Relaxed surfaces of Tb4N5Zr2 (P3m1)

Miller indices refer to the conventional cell with roughly a = 3.4 Å, c = 17.1 Å. A slab's termination, or an adsorbate's site, needn't be the most stable one. Unless it was free, the lattice is the bulk crystal's, which may come from another functional.

A (0001) slab (5 N, 4 Tb and 2 Zr atoms), relaxed in r2SCAN with the first 4 atoms held:
11
Lattice="3.3864 0 0 -1.6932 2.9327 0 0 0 28.984" pbc="T T F"
N 0 0 11.961
Zr 0 1.955 13.173
N 1.693 0.978 14.454
Tb 0 0 15.943
Tb 0 0 7.661
N 0 1.955 8.981
Tb 1.693 0.978 10.45
N 0 1.955 17.373
Zr 1.693 0.978 18.686
N 0 0 19.888
Tb 0 1.955 21.312

A (01-14) slab (25 N, 20 Tb and 10 Zr atoms), relaxed in r2SCAN with the first 11 atoms held:
55
Lattice="3.3864 0 0 0 20.5753 0 0 0 25.3183" pbc="T T F"
Tb 1.693 1.702 12.535
Tb 1.693 5.111 12.549
N 0 6.883 12.509
N 0 3.301 12.614
Zr 1.693 8.436 12.621
Tb 1.693 11.826 12.648
N 0 13.557 12.636
N 0 10.046 12.694
Zr 1.693 15.18 12.7
N 0 16.752 12.799
Tb 1.693 18.452 12.81
Tb 1.693 19.055 7.371
N 0 20.559 7.643
Tb 1.693 1.869 7.719
N 0 3.64 7.771
Tb 1.693 8.51 7.903
N 0 10.286 7.943
Tb 1.693 15.059 7.934
Zr 1.693 5.16 8.013
N 0 6.759 7.964
N 0 13.394 8.025
Zr 1.693 11.845 8.132
Tb 0 20.556 10.012
N 1.693 1.644 10.067
N 1.693 5.218 10.114
Tb 0 3.397 10.185
N 1.693 8.385 10.233
N 1.693 11.903 10.217
Zr 0 6.809 10.263
Tb 0 10.123 10.337
Zr 0 13.587 10.345
Tb 0 16.838 10.301
N 1.693 15.117 10.354
Zr 0 10.07 14.949
Tb 0 3.366 15.026
Tb 0 6.775 14.961
N 1.693 8.53 14.985
Tb 0 13.515 14.989
N 1.693 4.971 15.148
N 1.693 11.725 15.097
N 1.693 15.226 15.078
Zr 0 16.844 15.078
N 1.693 18.41 15.189
Tb 0 20.195 15.202
Zr 1.693 11.771 17.192
Tb 1.693 8.52 17.325
N 0 10.237 17.276
Zr 1.693 18.407 17.314
N 0 6.726 17.414
N 0 13.309 17.375
Tb 1.693 15.127 17.417
N 0 16.838 17.393
Tb 1.693 5.197 17.486
N 0 19.987 17.659
Tb 1.693 0.984 17.823

A (01-13) slab (20 N, 16 Tb and 8 Zr atoms), relaxed in r2SCAN with the first 17 atoms held:
44
Lattice="3.3864 0 0 -1.6932 19.0562 0 0 0 25.5749" pbc="T T F"
N 0 6.529 10.921
Zr 1.693 8.055 11.229
N 0 9.643 11.504
Tb 1.693 11.415 11.684
N 0 13.134 11.891
Zr 1.693 14.735 12.16
N 0 16.282 12.457
Tb 1.693 17.967 12.682
Tb 0 2.74 12.893
N 1.693 4.317 13.174
Tb 0 6.12 13.338
N 1.693 7.883 13.522
Zr 0 9.409 13.83
N 1.693 10.997 14.106
Tb 0 12.769 14.285
N 1.693 14.488 14.493
Zr 0 16.089 14.761
Tb 0 0.387 7.243
N 1.694 1.783 7.688
Tb 0 3.558 8.129
N 1.693 5.285 8.402
Zr 0 6.755 8.821
N 1.693 8.322 8.977
Tb 0 10.077 9.161
N 1.693 11.835 9.363
Zr 0 13.349 9.76
N 1.693 14.914 9.866
Tb 0 16.551 9.94
Tb 1.694 1.318 10.119
N 0 2.98 10.434
Tb 1.693 4.701 10.762
N 1.693 17.628 15.058
Tb 1.693 0.362 15.379
Tb 1.693 4.205 15.657
N 0 5.746 15.74
Tb 1.693 7.516 15.893
N 0 9.234 16.094
Zr 1.693 10.771 16.218
N 0 12.269 16.602
Tb 1.693 14.062 16.832
N 0 15.748 17.027
Zr 1.693 17.297 17.172
N 0 18.763 17.793
Tb 0 1.188 18.19

A (01-12) slab (20 N, 16 Tb and 8 Zr atoms), relaxed in r2SCAN with the first 19 atoms held:
44
Lattice="3.3864 0 0 0 17.8922 0 0 0 28.4679" pbc="T T F"
N 1.693 14.457 11.998
Zr 1.693 7.457 12.357
Tb 0 16.091 12.466
N 0 8.988 12.861
Tb 0 1.957 13.231
Tb 1.693 10.715 13.296
N 1.693 3.476 13.739
N 0 12.386 13.752
Tb 0 5.236 14.163
Zr 1.693 13.931 14.25
N 1.693 6.953 14.602
N 0 15.419 14.769
Zr 0 8.419 15.128
Tb 1.693 17.052 15.237
N 1.693 9.95 15.632
Tb 1.693 2.918 16.002
Tb 0 11.677 16.067
N 0 4.438 16.51
N 1.693 13.347 16.522
Tb 0 0.666 7.196
N 1.693 1.94 7.84
Tb 0 3.578 8.608
N 1.693 5.209 9.15
Zr 0 6.579 9.786
Tb 1.693 1.065 10.221
N 1.693 8.094 10.179
Tb 0 9.791 10.61
N 0 2.619 10.783
N 1.693 11.487 11.07
Tb 1.693 4.244 11.401
Zr 0 12.953 11.677
N 0 6.005 11.817
Tb 1.693 6.16 16.904
Zr 0 14.852 16.953
N 0 7.876 17.323
N 1.693 16.313 17.552
Zr 1.693 9.383 17.68
Tb 0 0.087 18.128
N 0 10.792 18.274
Tb 1.693 12.534 18.764
N 0 14.142 19.194
Zr 1.693 15.624 19.568
N 0 16.955 20.44
Tb 1.693 0.408 21.093
